Relaxed structures from a DFT study of an O vacancy holding one H in amorphous Ga2O3

They can include metastable forms and reference structures, such as a clean host or a free molecule. Learned potentials proposed many of the starting structures, and made any amorphous part.

A periodic cell (Ga72HO107, charge -1), relaxed in HSE06:
180
Lattice="12.9476 0 0 0 12.9476 0 0 0 12.9476" pbc="T T T"
Ga 2.129 1.103 0.039
O 12.266 5.999 0.184
O 2.655 7.025 0.24
Ga 2.192 8.848 0.228
O 10.479 0.437 0.294
O 6.005 11.634 0.343
Ga 12.246 10.088 0.395
Ga 6.515 5.85 0.485
O 4.042 9.608 0.505
Ga 9.277 4.825 0.57
O 0.396 0.92 0.708
Ga 6.925 9.973 0.746
Ga 7.047 2.519 0.897
O 10.462 3.537 1.037
O 0.215 3.598 0.962
O 3.68 3.865 1.066
O 7.544 4.405 1.057
Ga 3.221 11.131 1.15
O 11.203 8.718 1.297
Ga 10.059 1.801 1.442
Ga 3.561 5.718 1.382
O 5.604 1.438 1.487
Ga 11.392 6.93 1.506
O 9.612 6.345 1.636
O 1.829 10.016 1.748
O 2.711 1.507 1.781
O 6.815 7.149 1.794
H 9.033 8.98 1.874
Ga 5.628 12.597 1.898
O 11.943 10.941 2.127
Ga 0.154 1.928 2.238
O 8.35 1.877 2.195
Ga 4.229 2.55 2.239
Ga 0.482 4.787 2.321
Ga 8.494 7.604 2.433
O 6.32 9.644 2.491
O 2.134 5.576 2.584
O 3.931 12.108 2.559
O 11.318 1.542 2.785
Ga 10.627 9.75 2.804
O 4.734 6.069 2.889
O 12.291 6.141 2.918
Ga 5.421 7.989 2.939
O 3.598 8.241 3.01
O 6.948 12.248 3.128
O 5.747 3.395 3.161
O 0.868 0.462 3.318
Ga 12.915 11.813 3.418
Ga 2.743 0.502 3.473
O 0.361 3.322 3.515
Ga 7.795 0.862 3.591
Ga 2.303 9.471 3.606
O 9.261 10.832 3.625
Ga 5.982 5.052 3.808
Ga 7.431 10.346 3.85
Ga 2.788 6.735 3.877
O 3.835 1.974 3.975
O 11.222 8.45 3.97
O 1.367 7.939 4.119
O 8.254 8.419 4.103
O 7.65 5.684 4.297
O 1.331 10.88 4.276
Ga 10.668 1.995 4.45
O 9.989 3.666 4.416
Ga 12.732 7.138 4.454
O 9.362 0.692 4.622
O 11.615 11.978 4.713
O 5.664 7.718 4.829
O 6.922 1.704 4.992
Ga 5.287 2.625 4.981
Ga 9.791 11.711 5.248
Ga 0.115 3.573 5.287
Ga 9.03 4.827 5.334
O 0.537 5.473 5.344
Ga 7.473 7.305 5.304
O 3.421 9.829 5.282
O 2.721 0.088 5.379
O 6.449 10.256 5.415
O 3.147 5.983 5.48
O 5.51 4.508 5.551
Ga 10.45 8.289 5.632
O 11.992 1.666 5.821
O 9.512 6.669 5.831
Ga 2.316 11.259 5.888
Ga 4.952 9.085 6.069
O 8.052 12.259 6.101
O 1.7 3.169 6.185
O 12.064 7.501 6.171
O 9.947 9.94 6.186
Ga 8.183 1.125 6.325
Ga 12.162 12.747 6.301
Ga 2.628 1.585 6.49
O 4.431 2.043 6.584
O 11.822 4.114 6.578
Ga 1.972 5.043 6.611
Ga 4.635 5.762 6.572
O 0.675 11.849 6.852
O 9.536 2.149 7.025
Ga 6.758 11.294 6.987
O 8.431 4.7 7.088
Ga 12.194 5.904 7.096
O 7.398 7.429 7.112
O 10.561 12.284 7.101
O 4.632 7.458 7.313
Ga 11.228 2.673 7.49
O 7.186 1.9 7.719
O 3.506 4.812 7.723
O 5.524 9.932 7.723
O 2.979 11.098 7.714
Ga 9.085 6.431 7.785
Ga 9.955 10.707 7.893
O 5.587 12.526 7.929
Ga 5.474 1.428 7.954
O 0.858 5.696 7.997
O 1.902 1.014 8.149
O 8.091 10.642 8.22
Ga 8.487 3.227 8.264
O 10.872 6.03 8.323
Ga 7.624 8.874 8.251
O 9.437 8.314 8.39
Ga 1.638 12.119 8.445
O 12.166 1.781 8.829
Ga 4.507 11.236 8.802
O 10.221 3.508 9.095
Ga 5.12 7.279 9.074
O 4.492 2.253 9.324
Ga 3.666 3.923 9.289
O 5.581 5.514 9.265
O 10.961 10.235 9.382
O 1.776 3.499 9.492
Ga 0.945 1.856 9.559
O 8.715 5.983 9.587
O 6.647 8.165 9.609
Ga 0.843 5.084 9.739
O 7.429 3.483 9.82
O 0.667 11.399 9.79
Ga 10.329 8.568 9.987
O 3.28 12.379 9.98
Ga 10.739 2.009 10.133
Ga 10.546 5.384 10.099
Ga 7.146 5.244 10.166
O 8.986 1.35 10.282
O 5.32 10.75 10.513
Ga 4.132 0.929 10.631
O 4.164 7.774 10.597
O 12.281 4.742 10.657
O 11.397 7.297 10.655
Ga 11.888 11.264 10.657
O 11.134 -0.001 10.791
O 5.985 0.621 10.8
O 1.437 6.472 10.82
Ga 7.254 2.089 11.006
O 3.584 4.691 10.974
O 1.04 0.925 11.143
O 8.933 8.801 11.204
Ga 7.344 7.963 11.275
Ga 1.825 11.494 11.297
Ga 3.228 6.464 11.501
O 2.568 9.785 11.465
O 8.28 11.732 11.473
Ga 6.44 11.918 11.463
Ga 4.467 9.437 11.599
O 11.645 2.391 11.683
Ga 9.335 0.291 11.787
O 7.306 6.202 11.8
Ga 12.861 7.1 11.751
O 10.045 4.854 11.859
O 3.451 1.978 11.952
O 10.827 10.41 12.118
Ga 12.256 0.661 12.221
O 6.091 3.164 12.198
O 0.108 11.462 12.242
Ga 4.341 3.636 12.31
O 6.199 8.876 12.348
Ga 9.033 10.226 12.442
Ga 11.802 4.07 12.547
O 8.035 1.539 12.6
O 0.385 8.653 12.668
O 2.782 12.298 12.746
O 4.812 5.789 12.912

A periodic cell (Ga72HO107, charge +1), relaxed in r2SCAN:
180
Lattice="12.9476 0 0 0 12.9476 0 0 0 12.9476" pbc="T T T"
O 4.765 6.261 0.03
Ga 2.179 0.997 0.111
O 12.267 5.943 0.141
O 10.599 0.748 0.264
O 2.403 6.936 0.344
Ga 9.28 5.084 0.533
Ga 1.697 8.614 0.474
O 4.476 9.529 0.454
Ga 12.15 10.283 0.524
O 6.109 11.591 0.525
O 0.435 0.756 0.731
Ga 6.446 6.032 0.714
O 12.764 8.531 0.771
Ga 7.071 2.645 0.91
O 0.258 3.441 0.954
Ga 6.277 9.688 0.954
O 10.423 3.736 1.108
O 3.908 3.959 1.058
O 7.572 4.591 1.146
Ga 3.361 10.96 1.133
O 9.131 9.623 1.35
O 5.547 1.552 1.37
O 9.797 6.733 1.355
Ga 10.05 1.984 1.508
Ga 3.65 5.818 1.464
H 9.167 12.384 1.541
Ga 11.687 7.065 1.622
O 6.956 7.665 1.609
O 2.669 1.562 1.831
O 2.074 9.846 1.838
Ga 5.57 12.751 1.855
Ga 8.748 7.999 2.229
O 11.7 10.991 2.178
Ga 9.797 11.173 2.237
Ga 0.186 1.741 2.283
O 8.338 2.067 2.257
Ga 4.209 2.597 2.296
Ga 0.702 4.545 2.332
O 3.926 12.09 2.512
O 5.303 6.011 2.597
O 2.386 5.306 2.722
O 11.311 1.531 2.799
O 12.518 5.889 2.791
O 6.101 9.743 2.794
O 3.646 7.914 3.111
Ga 5.504 7.912 3.121
O 5.764 3.291 3.237
O 0.876 0.253 3.31
O 6.727 12.544 3.27
O 11.313 8.008 3.446
Ga 2.745 0.43 3.492
O 0.51 3.115 3.548
Ga 12.865 11.632 3.522
Ga 7.778 1.075 3.662
Ga 2.398 9.303 3.705
O 8.907 10.958 3.838
Ga 6.141 4.927 3.855
O 3.835 1.905 4.015
O 8.61 8.282 4.034
Ga 7.056 10.825 3.997
Ga 2.608 6.555 4.053
O 1.319 7.842 4.079
O 7.757 5.575 4.338
Ga 12.701 6.936 4.339
O 1.297 10.687 4.322
Ga 10.705 1.929 4.495
O 10.142 3.644 4.473
O 9.326 0.718 4.672
O 11.53 11.99 4.717
O 5.83 7.669 4.934
O 6.973 1.84 5.127
Ga 5.26 2.586 5.063
Ga 10.369 8.217 5.086
O 0.724 5.369 5.201
Ga 0.166 3.536 5.286
Ga 7.663 7.247 5.268
O 3.436 9.697 5.324
Ga 9.12 4.761 5.391
Ga 9.727 11.623 5.375
O 2.721 12.933 5.398
O 5.531 4.461 5.591
O 3.238 5.956 5.606
O 6.3 10.312 5.561
O 9.542 6.608 5.846
O 12.012 1.61 5.878
Ga 2.292 11.157 5.91
O 11.978 7.406 5.975
O 10.042 9.787 6.06
O 7.959 12.25 6.13
Ga 4.981 8.992 6.188
O 1.71 3.085 6.258
Ga 12.113 12.668 6.346
Ga 8.206 1.095 6.389
Ga 2.626 1.485 6.524
O 11.895 4.136 6.62
Ga 2.028 4.953 6.639
O 4.424 1.968 6.653
Ga 4.724 5.687 6.693
O 0.644 11.773 6.871
O 9.569 2.104 7.103
O 8.493 4.674 7.149
Ga 12.14 5.969 7.115
O 7.477 7.454 7.117
Ga 6.74 11.293 7.129
O 10.511 12.141 7.122
O 4.709 7.398 7.409
Ga 11.291 2.635 7.467
O 2.962 11.001 7.737
O 7.207 1.813 7.826
O 3.545 4.732 7.809
Ga 9.088 6.481 7.797
Ga 10.002 10.437 7.844
O 0.873 5.722 7.911
O 5.534 9.84 7.878
Ga 5.479 1.375 8.024
O 5.555 12.467 8.064
O 1.942 0.913 8.202
O 8.125 10.597 8.218
Ga 8.473 3.188 8.284
Ga 7.607 8.855 8.314
O 10.876 6.132 8.427
O 9.49 8.37 8.466
Ga 1.608 12.025 8.463
O 12.201 1.73 8.829
Ga 4.472 11.141 8.867
O 10.243 3.436 9.129
Ga 5.185 7.25 9.183
O 5.602 5.47 9.349
O 4.543 2.166 9.442
Ga 3.734 3.865 9.389
O 10.944 10.299 9.429
O 1.812 3.443 9.529
Ga 0.986 1.789 9.581
Ga 0.932 5.051 9.617
O 8.664 5.951 9.617
O 6.714 8.143 9.744
O 7.496 3.416 9.888
Ga 10.602 8.517 9.947
O 0.701 11.314 9.854
Ga 10.397 5.114 9.999
Ga 10.77 1.883 10.137
O 3.275 12.24 10.059
Ga 7.13 5.15 10.314
O 9.023 1.24 10.368
O 12.271 5.073 10.512
O 4.117 7.759 10.64
Ga 4.209 0.764 10.694
O 12.166 8.116 10.683
O 5.228 10.614 10.656
Ga 11.909 11.23 10.713
O 1.577 6.313 10.815
O 11.241 0.021 10.869
O 6.047 0.445 10.934
Ga 7.299 1.981 11.052
O 3.705 4.609 11.092
O 1.094 0.857 11.182
Ga 7.635 7.843 11.287
O 9.332 8.467 11.317
Ga 1.804 11.46 11.376
Ga 12.773 6.662 11.489
O 11.811 2.566 11.556
Ga 3.271 6.387 11.643
Ga 4.17 9.369 11.557
Ga 6.488 11.701 11.623
O 8.35 11.631 11.737
O 10.057 4.864 11.823
Ga 9.36 0.248 11.933
O 7.281 6.179 11.927
O 2.336 9.63 11.883
O 3.512 1.826 12.013
Ga 12.312 0.856 12.218
O 6.191 3.222 12.181
Ga 4.392 3.432 12.331
O 7.159 9.343 12.336
O 10.798 10.546 12.257
O 0.168 11.312 12.302
Ga 9.057 9.986 12.4
O 8.047 1.521 12.696
Ga 11.775 4.072 12.709
O 2.867 12.181 12.789

A periodic cell (Ga72HO107, charge +1), relaxed in HSE06:
180
Lattice="12.9476 0 0 0 12.9476 0 0 0 12.9476" pbc="T T T"
O 4.774 6.211 0.022
Ga 2.174 1 0.115
O 12.278 5.941 0.149
O 10.587 0.765 0.267
O 2.442 6.949 0.334
O 4.471 9.551 0.445
Ga 9.293 5.089 0.532
Ga 1.709 8.612 0.474
Ga 12.152 10.273 0.517
O 6.093 11.615 0.517
O 0.43 0.78 0.726
Ga 6.46 6.03 0.687
O 12.779 8.528 0.768
Ga 7.07 2.646 0.906
Ga 6.26 9.729 0.947
O 0.251 3.447 0.979
O 10.418 3.736 1.106
O 3.883 3.944 1.057
O 7.58 4.593 1.115
Ga 3.347 10.967 1.13
O 9.141 9.616 1.349
O 5.555 1.563 1.396
O 9.809 6.733 1.36
Ga 10.044 1.991 1.518
Ga 3.658 5.8 1.459
H 9.186 12.373 1.545
Ga 11.699 7.063 1.634
O 6.958 7.635 1.615
O 2.676 1.553 1.83
O 2.086 9.835 1.841
Ga 5.562 12.761 1.859
Ga 8.742 7.992 2.217
O 11.706 10.976 2.173
Ga 9.806 11.154 2.247
Ga 0.176 1.744 2.287
O 8.331 2.062 2.256
Ga 4.207 2.595 2.303
Ga 0.713 4.543 2.354
O 3.923 12.092 2.504
O 5.28 6.014 2.614
O 2.389 5.328 2.725
O 11.306 1.545 2.806
O 12.537 5.892 2.799
O 6.131 9.736 2.779
O 3.665 7.937 3.132
Ga 5.52 7.91 3.112
O 0.873 0.243 3.29
O 5.734 3.313 3.261
O 6.729 12.543 3.26
O 11.346 8.006 3.444
Ga 2.738 0.431 3.488
Ga 12.862 11.626 3.517
O 0.513 3.109 3.559
Ga 7.774 1.072 3.663
Ga 2.4 9.305 3.714
O 8.899 10.956 3.841
Ga 6.107 4.944 3.886
O 3.836 1.891 4.013
O 8.639 8.257 4.023
Ga 7.05 10.832 3.995
Ga 2.658 6.568 4.058
O 1.352 7.832 4.113
Ga 12.728 6.938 4.342
O 1.291 10.684 4.32
O 7.734 5.571 4.354
Ga 10.694 1.92 4.503
O 10.125 3.628 4.492
O 9.315 0.716 4.675
O 11.521 11.984 4.704
O 5.855 7.694 4.924
O 6.959 1.824 5.123
Ga 5.252 2.584 5.067
Ga 10.387 8.201 5.075
O 0.714 5.357 5.223
Ga 0.173 3.525 5.295
Ga 7.675 7.25 5.262
O 3.432 9.711 5.328
Ga 9.105 4.758 5.385
Ga 9.719 11.609 5.379
O 2.697 12.934 5.393
O 5.525 4.457 5.622
O 3.253 5.931 5.612
O 6.292 10.327 5.555
O 9.552 6.593 5.832
O 11.997 1.592 5.882
Ga 2.283 11.159 5.908
O 11.982 7.389 5.966
O 10.061 9.774 6.05
O 7.962 12.247 6.144
Ga 4.979 9.004 6.182
O 1.716 3.077 6.26
Ga 12.105 12.656 6.33
Ga 8.193 1.092 6.39
Ga 2.619 1.474 6.527
O 4.416 1.948 6.65
O 11.906 4.108 6.624
Ga 2.031 4.947 6.635
Ga 4.722 5.672 6.741
O 0.633 11.766 6.864
O 9.557 2.088 7.118
O 8.5 4.663 7.146
Ga 12.154 5.948 7.095
O 7.513 7.452 7.112
Ga 6.741 11.278 7.134
O 10.517 12.12 7.111
O 4.713 7.41 7.394
Ga 11.276 2.621 7.467
O 2.95 11.018 7.736
O 7.194 1.824 7.819
O 3.53 4.719 7.83
Ga 9.117 6.458 7.779
Ga 10.025 10.422 7.834
O 0.879 5.713 7.908
O 5.508 9.856 7.867
Ga 5.475 1.367 8.019
O 5.565 12.466 8.069
O 1.914 0.907 8.2
O 8.142 10.572 8.193
Ga 8.466 3.186 8.287
Ga 7.676 8.829 8.316
O 10.89 6.097 8.403
O 9.538 8.363 8.462
Ga 1.588 12.019 8.455
O 12.178 1.73 8.838
Ga 4.465 11.152 8.857
O 10.231 3.433 9.134
Ga 5.201 7.302 9.166
O 5.643 5.536 9.29
O 4.514 2.143 9.429
Ga 3.666 3.812 9.389
O 10.954 10.308 9.43
O 1.775 3.433 9.543
Ga 0.958 1.776 9.581
Ga 0.926 5.062 9.613
O 8.691 5.958 9.603
O 6.731 8.186 9.737
O 7.484 3.433 9.889
O 0.692 11.328 9.857
Ga 10.407 5.11 9.995
Ga 10.611 8.537 9.966
Ga 10.759 1.894 10.148
O 3.275 12.236 10.065
Ga 7.14 5.185 10.267
O 9.015 1.254 10.382
O 12.275 5.08 10.508
O 4.135 7.77 10.644
Ga 4.201 0.759 10.698
O 12.16 8.096 10.693
O 5.226 10.627 10.658
Ga 11.903 11.249 10.719
O 1.585 6.3 10.823
O 11.23 0.031 10.884
O 6.041 0.459 10.934
Ga 7.29 2 11.057
O 3.732 4.604 11.062
O 1.078 0.862 11.182
Ga 7.624 7.87 11.29
O 9.315 8.498 11.304
Ga 1.794 11.463 11.375
Ga 12.777 6.651 11.496
O 11.802 2.577 11.563
Ga 3.29 6.385 11.628
Ga 4.165 9.386 11.552
Ga 6.483 11.721 11.617
O 10.073 4.882 11.826
O 8.342 11.643 11.751
Ga 9.346 0.263 11.943
O 7.27 6.199 11.895
O 2.337 9.638 11.885
O 3.502 1.827 12.008
Ga 12.302 0.872 12.222
O 6.174 3.206 12.194
Ga 4.383 3.435 12.33
O 10.8 10.54 12.255
O 0.163 11.308 12.3
O 7.161 9.348 12.36
Ga 9.056 10.001 12.408
O 8.039 1.529 12.694
Ga 11.777 4.075 12.726
O 2.847 12.184 12.791

A periodic cell (Ga72HO107, charge +1), relaxed in r2SCAN:
180
Lattice="12.9476 0 0 0 12.9476 0 0 0 12.9476" pbc="T T T"
Ga 2.13 1.103 0.095
O 12.18 5.963 0.248
O 10.49 0.392 0.303
O 2.587 7.076 0.297
Ga 1.957 8.798 0.306
Ga 6.454 5.826 0.449
Ga 12.195 10.219 0.403
O 6.169 11.762 0.378
Ga 9.197 4.696 0.46
O 4.452 9.821 0.573
O 0.391 0.878 0.732
Ga 6.497 9.898 0.773
Ga 7.023 2.505 0.881
H 9.873 8.586 0.929
O 10.442 3.495 1.019
O 0.218 3.579 0.972
O 3.757 3.906 1.071
O 7.483 4.391 1.093
Ga 3.295 11.115 1.156
Ga 3.55 5.748 1.407
O 5.557 1.492 1.484
Ga 10.061 1.757 1.452
O 10.661 8.589 1.504
O 9.548 6.198 1.584
Ga 11.31 6.782 1.615
O 2.654 1.583 1.837
O 6.781 7.12 1.771
O 1.937 9.979 1.761
Ga 5.621 12.664 1.906
O 8.34 1.868 2.186
O 11.983 10.76 2.188
Ga 0.182 1.889 2.264
Ga 4.206 2.598 2.295
Ga 0.495 4.751 2.348
O 2.136 5.551 2.609
O 6.276 9.64 2.6
O 3.938 12.144 2.577
Ga 8.325 6.875 2.734
O 11.33 1.516 2.793
O 4.72 6.04 2.951
O 12.291 6.118 2.996
Ga 5.448 7.963 2.984
O 3.634 8.205 3.006
Ga 10.605 9.79 3.058
O 5.741 3.394 3.233
O 6.904 12.302 3.191
O 0.876 0.406 3.344
Ga 2.756 0.497 3.509
O 0.376 3.288 3.537
Ga 0.019 11.742 3.454
Ga 7.81 0.908 3.62
Ga 2.394 9.434 3.662
O 9.223 10.868 3.663
O 8.46 8.32 3.848
Ga 7.364 10.506 3.825
Ga 5.973 5.051 3.881
Ga 2.853 6.677 3.915
O 3.828 1.979 4.025
O 11.385 8.502 4.073
O 7.733 5.712 4.176
O 1.448 7.903 4.173
O 1.389 10.828 4.303
O 10.002 3.686 4.367
Ga 10.689 2.006 4.453
Ga 12.828 7.1 4.535
O 9.386 0.693 4.632
O 11.625 11.893 4.71
O 5.787 7.683 4.839
O 6.95 1.731 5.028
Ga 5.302 2.619 5.029
Ga 0.15 3.54 5.314
Ga 7.629 7.495 5.298
O 3.514 9.814 5.299
Ga 9.782 11.743 5.299
O 2.753 0.06 5.412
Ga 9.114 4.822 5.383
O 0.6 5.44 5.368
O 3.228 5.913 5.508
O 6.584 10.16 5.465
O 5.644 4.509 5.635
Ga 10.584 8.294 5.734
O 12.015 1.638 5.822
O 9.532 6.71 5.814
Ga 2.372 11.229 5.921
Ga 5.017 9.031 6.109
O 8.043 12.267 6.1
O 1.713 3.134 6.239
O 9.934 9.92 6.202
Ga 8.192 1.131 6.35
O 12.149 7.463 6.256
Ga 12.193 12.713 6.293
Ga 2.654 1.555 6.529
O 4.452 2.047 6.628
O 11.811 4.102 6.567
Ga 2.018 5.01 6.647
Ga 4.705 5.728 6.644
O 0.692 11.8 6.866
O 9.552 2.188 6.986
Ga 6.785 11.296 7.022
O 8.44 4.734 7.09
O 7.434 7.491 7.096
O 10.572 12.278 7.101
Ga 12.225 5.853 7.165
O 4.659 7.453 7.328
Ga 11.26 2.639 7.492
O 3.002 11.048 7.749
O 7.213 1.879 7.759
O 3.534 4.785 7.758
Ga 9.072 6.474 7.81
O 5.583 9.909 7.757
Ga 9.963 10.698 7.919
Ga 5.494 1.419 7.999
O 0.889 5.646 8.048
O 5.588 12.509 7.951
O 1.931 0.966 8.187
Ga 8.51 3.235 8.255
O 10.86 6.03 8.333
Ga 7.597 8.916 8.286
O 8.11 10.681 8.275
O 9.434 8.342 8.421
Ga 1.642 12.069 8.469
O 12.182 1.737 8.832
Ga 4.529 11.207 8.835
O 10.247 3.494 9.097
Ga 5.098 7.28 9.11
Ga 3.676 3.913 9.332
O 5.556 5.5 9.273
O 4.497 2.238 9.366
O 10.982 10.224 9.401
O 1.786 3.467 9.55
Ga 0.961 1.818 9.581
O 8.694 5.994 9.596
O 6.656 8.12 9.622
O 7.446 3.468 9.802
Ga 0.874 5.065 9.807
O 0.707 11.31 9.831
Ga 10.314 8.583 10.03
O 3.282 12.327 10.033
Ga 10.742 1.971 10.129
Ga 10.532 5.353 10.086
Ga 7.13 5.212 10.157
O 8.991 1.305 10.274
O 4.082 7.807 10.581
O 5.318 10.717 10.557
Ga 4.133 0.899 10.655
O 12.289 4.782 10.72
O 11.346 7.277 10.691
Ga 11.902 11.246 10.656
O 5.995 0.607 10.788
O 11.143 12.919 10.793
O 1.409 6.488 10.904
Ga 7.269 2.073 10.985
O 3.569 4.7 11.014
O 1.057 0.848 11.155
Ga 7.41 7.875 11.262
O 8.943 8.794 11.264
Ga 1.851 11.538 11.339
O 8.293 11.681 11.496
Ga 6.459 11.913 11.467
Ga 3.222 6.484 11.561
Ga 4.468 9.391 11.646
O 11.684 2.365 11.663
O 2.551 9.775 11.74
Ga 9.338 0.252 11.793
O 10.018 4.761 11.805
O 7.336 6.115 11.813
Ga 12.775 7.027 11.794
O 3.437 1.951 11.974
Ga 12.263 0.644 12.227
O 6.091 3.186 12.164
O 10.781 10.381 12.183
Ga 4.32 3.581 12.301
O 6.203 8.734 12.298
O 0.108 11.472 12.264
O 8.051 1.556 12.592
Ga 11.795 4.019 12.563
Ga 8.929 10.214 12.562
O 2.804 12.311 12.795
O 4.745 5.952 12.915
O 0.131 8.591 12.909

A periodic cell (Ga72HO107, charge +1), relaxed in HSE06:
180
Lattice="12.9476 0 0 0 12.9476 0 0 0 12.9476" pbc="T T T"
Ga 2.136 1.1 0.102
O 12.168 5.977 0.245
O 10.491 0.412 0.294
O 2.62 7.081 0.291
Ga 1.964 8.79 0.307
Ga 6.457 5.828 0.432
Ga 12.201 10.218 0.401
O 6.179 11.772 0.378
Ga 9.201 4.697 0.458
O 4.47 9.839 0.569
O 0.391 0.913 0.715
Ga 6.516 9.908 0.769
Ga 7.025 2.504 0.87
H 9.863 8.575 0.943
O 10.436 3.489 1.001
O 0.202 3.597 0.987
O 3.744 3.897 1.076
O 7.485 4.39 1.061
Ga 3.297 11.111 1.151
Ga 3.552 5.739 1.413
O 5.571 1.502 1.506
Ga 10.058 1.761 1.451
O 10.648 8.575 1.512
O 9.547 6.181 1.6
Ga 11.303 6.773 1.623
O 2.665 1.575 1.836
O 6.773 7.097 1.777
O 1.957 9.965 1.763
Ga 5.621 12.67 1.9
O 8.338 1.866 2.181
O 11.98 10.745 2.187
Ga 0.17 1.889 2.264
Ga 4.209 2.596 2.302
Ga 0.503 4.749 2.366
O 2.138 5.561 2.615
O 6.307 9.63 2.593
O 3.941 12.147 2.563
Ga 8.315 6.85 2.74
O 11.322 1.531 2.795
O 4.71 6.042 2.963
O 12.301 6.121 2.996
Ga 5.456 7.97 2.987
O 3.647 8.207 3.026
Ga 10.6 9.779 3.058
O 6.903 12.314 3.186
O 0.876 0.386 3.31
O 5.718 3.412 3.258
Ga 2.753 0.494 3.499
O 0.379 3.28 3.543
Ga 0.018 11.727 3.453
Ga 7.808 0.918 3.619
Ga 2.397 9.425 3.672
O 9.217 10.849 3.675
O 8.48 8.286 3.848
Ga 7.35 10.533 3.827
Ga 5.948 5.061 3.916
Ga 2.875 6.67 3.93
O 3.834 1.961 4.022
O 11.394 8.502 4.072
O 7.718 5.703 4.19
O 1.466 7.89 4.187
O 1.383 10.816 4.302
O 9.997 3.679 4.394
Ga 10.681 2.001 4.457
Ga 12.842 7.098 4.534
O 9.379 0.691 4.63
O 11.621 11.898 4.701
O 5.799 7.698 4.835
O 6.946 1.73 5.026
Ga 5.295 2.616 5.033
Ga 0.159 3.535 5.319
Ga 7.631 7.497 5.295
O 3.509 9.82 5.304
Ga 9.779 11.738 5.301
O 2.726 0.059 5.403
Ga 9.101 4.824 5.385
O 0.605 5.431 5.372
O 3.241 5.909 5.53
O 6.573 10.175 5.46
O 5.63 4.508 5.662
Ga 10.589 8.283 5.724
O 12.004 1.631 5.821
O 9.539 6.7 5.817
Ga 2.362 11.23 5.919
Ga 5.011 9.037 6.11
O 8.042 12.269 6.102
O 1.719 3.129 6.238
O 12.15 7.449 6.245
O 9.955 9.91 6.201
Ga 12.187 12.707 6.284
Ga 8.182 1.131 6.35
Ga 2.646 1.544 6.528
O 4.444 2.026 6.624
O 11.83 4.09 6.574
Ga 2.02 5.007 6.646
Ga 4.705 5.714 6.702
O 0.685 11.8 6.863
O 9.541 2.179 6.996
Ga 6.785 11.293 7.023
O 8.443 4.732 7.094
O 7.457 7.503 7.09
O 10.574 12.265 7.089
Ga 12.232 5.847 7.16
O 4.661 7.464 7.324
Ga 11.246 2.639 7.487
O 5.571 9.923 7.749
O 2.998 11.064 7.746
O 7.202 1.885 7.755
O 3.517 4.766 7.782
Ga 9.089 6.47 7.804
Ga 9.977 10.689 7.913
Ga 5.488 1.413 7.996
O 0.89 5.642 8.049
O 5.595 12.509 7.957
O 1.909 0.961 8.184
Ga 8.501 3.235 8.257
O 10.87 6.022 8.328
Ga 7.634 8.91 8.283
O 8.122 10.673 8.254
O 9.457 8.34 8.423
Ga 1.632 12.063 8.466
O 12.159 1.741 8.83
Ga 4.527 11.213 8.832
O 10.237 3.498 9.091
Ga 5.115 7.323 9.103
O 5.603 5.559 9.196
Ga 3.606 3.856 9.333
O 4.471 2.215 9.357
O 10.982 10.234 9.407
Ga 0.933 1.803 9.576
O 1.745 3.458 9.572
O 8.708 6.003 9.589
O 6.667 8.167 9.623
O 7.438 3.478 9.804
Ga 0.86 5.076 9.807
O 0.707 11.308 9.833
Ga 10.326 8.588 10.032
O 3.281 12.325 10.038
Ga 10.733 1.989 10.127
Ga 7.133 5.233 10.12
Ga 10.534 5.36 10.086
O 8.992 1.319 10.279
O 4.098 7.807 10.587
O 5.313 10.728 10.562
Ga 4.129 0.891 10.662
O 12.283 4.796 10.723
O 11.371 7.291 10.675
Ga 11.904 11.254 10.661
O 5.991 0.611 10.793
O 11.144 12.923 10.8
O 1.415 6.476 10.917
Ga 7.261 2.081 10.987
O 3.601 4.696 10.987
O 1.043 0.842 11.144
Ga 7.412 7.891 11.259
O 8.958 8.787 11.267
Ga 1.849 11.532 11.339
O 8.295 11.694 11.496
Ga 6.462 11.919 11.467
Ga 3.236 6.477 11.552
O 11.684 2.382 11.651
Ga 4.477 9.398 11.651
Ga 9.34 0.262 11.789
O 10.021 4.783 11.808
O 7.309 6.128 11.783
Ga 12.777 7.031 11.796
O 2.562 9.777 11.752
O 3.426 1.953 11.969
Ga 12.264 0.667 12.215
O 6.076 3.164 12.171
O 10.786 10.383 12.189
Ga 4.315 3.586 12.306
O 6.209 8.738 12.304
O 0.111 11.465 12.262
Ga 8.935 10.221 12.549
O 8.05 1.56 12.585
Ga 11.793 4.03 12.565
O 2.792 12.308 12.797
O 4.742 5.905 12.914
O 0.141 8.591 12.91
